Relaxed structures: InAs0.9375Sb0.0625/AlAs0.5625Sb0.4375 on InAs(001)

Each layer is strained to the substrate's lattice, and an alloy is one quasirandom cell.

A superlattice of the two layers (Al24As38In24Sb10), relaxed in r2SCAN:
96
Lattice="8.6069 0 0 0 8.6069 0 0 0 35.4414" pbc="T T T"
In 8.602 0.008 0.693
In 4.311 0.078 0.75
In 0.025 4.293 0.742
In 4.281 4.234 0.801
As 2.14 0.011 2.258
As 6.47 0.012 2.267
As 2.138 4.292 2.321
As 6.469 4.294 2.278
In 2.145 2.135 3.83
In 6.465 2.151 3.818
In 2.154 6.471 3.815
In 6.455 6.458 3.805
As 8.605 2.148 5.345
As 4.308 2.147 5.355
As 4.307 6.46 5.356
As 8.605 6.461 5.352
In 4.306 0 6.905
In 8.606 0.016 6.879
In 0.001 4.289 6.872
In 4.304 4.303 6.897
As 2.136 0.021 8.426
As 6.471 0.021 8.425
As 2.137 4.283 8.424
As 6.472 4.283 8.423
In 2.064 6.455 9.921
In 6.544 6.457 9.917
In 6.458 2.149 10.003
In 2.149 2.152 10.007
Sb 4.307 6.46 11.55
As 4.306 2.146 11.554
As 8.604 2.147 11.552
As 8.604 6.46 11.553
In 0.002 0.004 13.109
In 8.593 4.299 13.09
In 4.301 0.085 13.194
In 4.317 4.217 13.173
As 2.132 4.289 14.638
As 2.131 0.014 14.695
As 6.475 0.014 14.692
As 6.475 4.289 14.689
In 2.141 2.182 16.207
In 6.466 2.151 16.239
In 2.148 6.425 16.188
In 6.457 6.455 16.22
As 0.015 2.172 17.767
As 4.288 2.17 17.77
As 0.014 6.435 17.766
As 4.287 6.435 17.763
Al 0.091 0.014 19.013
Al 4.205 8.603 19.032
Al 0.003 4.288 19.092
Al 4.3 4.305 19.108
As 2.136 0.012 20.42
As 2.139 4.293 20.413
Sb 6.464 0.004 20.464
As 6.47 4.288 20.457
Al 2.072 6.447 21.715
Al 2.141 2.164 21.77
Al 6.46 2.249 21.913
Al 6.56 6.345 21.868
As 0.054 2.17 23.175
As 4.242 2.173 23.177
As 0.069 6.436 23.195
Sb 4.26 6.441 23.243
Al 0.105 0.013 24.511
Al 0.121 4.29 24.532
Al 4.186 0.136 24.624
Al 4.169 4.173 24.65
As 2.108 0.041 26.014
Sb 6.486 0.045 26.011
As 2.106 4.262 26.023
Sb 6.486 4.261 26.016
Al 2.138 6.44 27.306
Al 2.042 2.167 27.421
Al 6.455 6.459 27.504
Al 6.592 2.151 27.624
As 0.077 2.171 28.967
Sb 4.256 2.164 28.954
Sb 0.058 6.444 28.964
Sb 4.235 6.437 28.961
Al 0.13 0.121 30.373
Al 0.04 4.19 30.444
Al 4.159 0.005 30.485
Al 4.273 4.291 30.551
Sb 6.487 0.026 31.818
As 6.497 4.256 31.81
As 2.104 0.038 31.889
As 2.116 4.268 31.869
Al 6.593 6.338 33.189
Al 2.028 6.444 33.153
Al 2.142 2.167 33.265
Al 6.459 2.248 33.304
Sb 4.301 6.435 34.548
As 0.008 2.175 34.596
As 4.291 2.181 34.587
As 0.016 6.428 34.601
